Relaxed crystal structures

Sr3N (P63/mcm), relaxed in rev-vdW-DF2:
{"group": "P6_3/mcm", "cell": {"a": 7.064, "c": 6.674}, "sites": [["Sr", "6g", 0.2774, 0, 0.25], ["N", "2b", 0, 0, 0]]}

SrN2 (I4/mmm), relaxed in rev-vdW-DF2:
{"group": "I4/mmm", "cell": {"a": 3.792, "c": 6.271}, "sites": [["Sr", "2a", 0, 0, 0], ["N", "4e", 0, 0, 0.4002]]}

SrN (C2/m), relaxed in rev-vdW-DF2:
{"group": "C2/m", "cell": {"a": 13.443, "b": 3.753, "c": 6.691, "beta": 94.1}, "sites": [["Sr", "4i", 0.1507, 0, 0.393], ["Sr", "4i", 0.6455, 0, 0.9083], ["N", "4i", 0.2479, 0, 0.7489], ["N", "4i", 0.0214, 0, 0.0842]]}

SrGaN (P4/nmm), relaxed in rev-vdW-DF2:
{"group": "P4/nmm", "origin": 2, "cell": {"a": 3.801, "c": 7.753}, "sites": [["Sr", "2c", 0.25, 0.25, 0.656], ["Ga", "2c", 0.25, 0.25, 0.0813], ["N", "2c", 0.25, 0.25, 0.3212]]}

SrPdN (P42/mmc), relaxed in rev-vdW-DF2:
{"group": "P4_2/mmc", "cell": {"a": 3.865, "c": 7.495}, "sites": [["Sr", "2e", 0, 0, 0.25], ["Pd", "2b", 0.5, 0.5, 0], ["N", "2c", 0, 0.5, 0]]}

SrPtN (P42/mmc), relaxed in rev-vdW-DF2:
{"group": "P4_2/mmc", "cell": {"a": 3.836, "c": 7.626}, "sites": [["Sr", "2e", 0, 0, 0.25], ["Pt", "2b", 0.5, 0.5, 0], ["N", "2c", 0, 0.5, 0]]}

SrPtN (P4/mmm), relaxed in rev-vdW-DF2:
{"group": "P4/mmm", "cell": {"a": 3.849, "c": 3.821}, "sites": [["Sr", "1c", 0.5, 0.5, 0], ["Pt", "1b", 0, 0, 0.5], ["N", "1a", 0, 0, 0]]}

SrIrN (P4/mmm), relaxed in rev-vdW-DF2:
{"group": "P4/mmm", "cell": {"a": 3.883, "c": 3.739}, "sites": [["Sr", "1c", 0.5, 0.5, 0], ["Ir", "1b", 0, 0, 0.5], ["N", "1a", 0, 0, 0]]}

SrPtN (P4/mmm), relaxed in PBE:
{"group": "P4/mmm", "cell": {"a": 3.901, "c": 3.824}, "sites": [["Sr", "1c", 0.5, 0.5, 0], ["Pt", "1b", 0, 0, 0.5], ["N", "1a", 0, 0, 0]]}
